Relaxed surfaces of CaNi2Al (Fm-3m)

Miller indices refer to the conventional cell with roughly a = 6.2 Å. A slab's termination, or an adsorbate's site, needn't be the most stable one. Unless it was free, the lattice is the bulk crystal's, which may come from another functional.

A (110) slab (7 Al, 7 Ca and 14 Ni atoms), relaxed in r2SCAN with the first 12 atoms held:
28
Lattice="4.406 0 0 0 6.2311 0 0 0 28.2381" pbc="T T F"
Ca 0 0 11.916
Ni 2.203 1.558 11.916
Al 0 3.116 11.916
Ni 2.203 4.673 11.916
Al 2.203 0 14.119
Ni 0 1.558 14.119
Ca 2.203 3.116 14.119
Ni 0 4.673 14.119
Ca 0 0 16.322
Ni 2.203 1.558 16.322
Al 0 3.116 16.322
Ni 2.203 4.673 16.322
Ca 0 0 6.643
Al 0 3.116 7.511
Ni 2.203 1.855 7.557
Ni 2.203 4.377 7.557
Ni 0 1.238 9.127
Ni 0 4.993 9.127
Al 2.203 0 9.31
Ca 2.203 3.116 9.772
Ca 2.203 3.116 18.466
Al 2.203 0 18.928
Ni 0 1.238 19.111
Ni 0 4.993 19.111
Ni 2.203 1.855 20.681
Al 0 3.116 20.727
Ni 2.203 4.377 20.681
Ca 0 0 21.595

A (210) slab (16 Al, 16 Ca and 32 Ni atoms), relaxed in r2SCAN with the first 20 atoms held:
64
Lattice="7.6315 0 0 -2.5438 11.3763 0 0 0 26.1665" pbc="T T F"
Al 2.544 2.275 11.69
Ca 3.816 5.119 11.69
Al 5.088 7.963 11.69
Ca -1.272 10.808 11.69
Ni 0 1.706 12.387
Ni 1.272 4.551 12.387
Ni 2.544 7.395 12.387
Ni 3.816 10.239 12.387
Ca 5.088 1.138 13.083
Al 6.36 3.982 13.083
Ca 0 6.826 13.083
Al 1.272 9.67 13.083
Ni 2.544 0.569 13.78
Ni 3.816 3.413 13.78
Ni 5.088 6.257 13.78
Ni -1.272 9.101 13.78
Al 0 0 14.477
Ca 1.272 2.844 14.477
Al 2.544 5.688 14.477
Ca 3.816 8.532 14.477
Ca 3.901 2.359 7.122
Ca 5.649 7.157 7.389
Ca 5.065 11.317 7.808
Al 0.949 2.988 7.869
Ni 6.273 2.412 8.446
Ni -0.033 5.169 8.443
Ni 4.696 0.437 8.81
Ni 0.323 7.756 8.779
Al 5.181 4.576 9.019
Al 0.189 10.287 9.01
Ni 2.386 1.428 9.292
Ni 2.638 4.053 9.333
Ni -1.711 8.793 9.538
Ni 4.03 6.631 9.643
Ca 2.859 9.126 9.817
Ni 4.452 2.47 10.131
Ni -1.178 6.49 10.147
Al 1.477 6.217 10.209
Ca -0.063 3.506 10.45
Al 6.262 0.765 10.511
Ni 3.832 0.042 10.997
Ni 0.247 8.56 11.007
Ni 6.365 2.164 15.188
Ni 0.012 5.097 15.172
Al 3.83 1.573 15.692
Ca 0.146 10.138 15.724
Al -1.382 7.457 15.832
Ni 1.246 7.128 16.005
Ni 3.159 11.16 16.051
Ca 4.967 4.475 16.192
Ni 3.774 7.004 16.473
Ni 0.148 0.809 16.823
Ni 5.027 9.634 16.816
Al -0.121 3.212 17.247
Ni 5.452 1.798 17.348
Ni -0.421 5.836 17.325
Al 2.529 8.95 17.278
Ni 2.257 1.597 17.447
Ni 0.087 8.445 17.704
Ni 1.397 11.181 17.736
Ca 2.017 5.451 18.022
Al -0.902 10.689 18.293
Ca 5.36 7.57 18.776
Ca 3.766 11.363 19.059

A (331) slab (16 Al, 16 Ca and 32 Ni atoms), relaxed in r2SCAN with the first 22 atoms held:
64
Lattice="4.406 0 0 0 19.2054 0 0 0 26.456" pbc="T T F"
Ni 2.203 5.559 11.441
Ni 0 15.162 11.441
Al 0 4.043 11.799
Al 2.203 13.646 11.799
Ni 2.203 2.527 12.156
Ni 0 12.13 12.156
Ca 0 1.011 12.513
Ca 2.203 10.614 12.513
Ni 0 9.097 12.871
Ni 2.203 18.7 12.871
Al 2.203 7.581 13.228
Al 0 17.184 13.228
Ni 0 6.065 13.585
Ni 2.203 15.668 13.585
Ca 2.203 4.549 13.943
Ca 0 14.151 13.943
Ni 0 3.032 14.3
Ni 2.203 12.635 14.3
Al 2.203 1.516 14.658
Al 0 11.119 14.658
Ni 0 0 15.015
Ni 2.203 9.603 15.015
Ca 0.315 17.261 6.469
Ca 2.409 8.825 6.786
Ni 4.294 6.488 8.19
Ni 2.5 16.255 8.246
Ca 0.411 12.128 8.401
Ni 2.42 18.633 8.499
Ca 2.789 3.607 8.622
Ni 0.171 8.723 8.617
Al 0.175 0.632 8.757
Ni 0.198 17.5 8.879
Al 2.127 6.906 9.043
Al 0.359 15.177 9.011
Ni 2.297 9.582 9.423
Ni 2.618 14.192 9.536
Ni 0.72 4.927 9.687
Ni 0.588 2.509 10.101
Ni 2.668 11.849 10.194
Al 2.324 0.867 10.39
Al 0.058 10.176 10.563
Ca 2.286 16.891 10.865
Ca 4.343 7.224 11.006
Ca 0.078 7.917 15.575
Ca 2.252 17.458 15.557
Al 2.236 14.492 15.871
Al 0.058 4.799 15.981
Ni 2.607 3.163 16.289
Ni 0.444 12.846 16.271
Ni 2.462 0.659 16.87
Ni 0.469 10.577 16.92
Ni 0.03 14.954 17.137
Al 2.62 9.666 17.448
Al 0.123 18.625 17.411
Ni 2.377 7.353 17.521
Al 2.341 5.026 17.671
Ca 0.301 2.419 17.891
Ni 0.182 6.18 17.939
Ni 2.25 15.757 17.879
Ni 0.314 8.554 18.215
Ca 2.557 12.718 18.183
Ni 2.3 17.997 18.313
Ca 0.068 16.387 19.578
Ca 2.533 7.5 19.95

A (111) slab (4 Al, 4 Ca and 8 Ni atoms), relaxed in r2SCAN with the first 6 atoms held:
16
Lattice="4.406 0 0 -2.203 3.8157 0 0 0 28.5107" pbc="T T F"
Ni 2.203 1.272 12.007
Al 0 0 12.906
Ni 0 2.544 13.806
Ca 2.203 1.272 14.705
Ni 0 0 15.604
Al 0 2.544 16.504
Ca 0 0 6.32
Ni 0 2.544 8.064
Al 2.203 1.272 8.538
Ni 0 0 8.816
Ca 0 2.544 10.735
Ni 2.203 1.272 17.12
Ca 0 0 18.704
Ni 0 2.544 20.915
Al 2.203 1.272 21.059
Ni 0 0 21.29
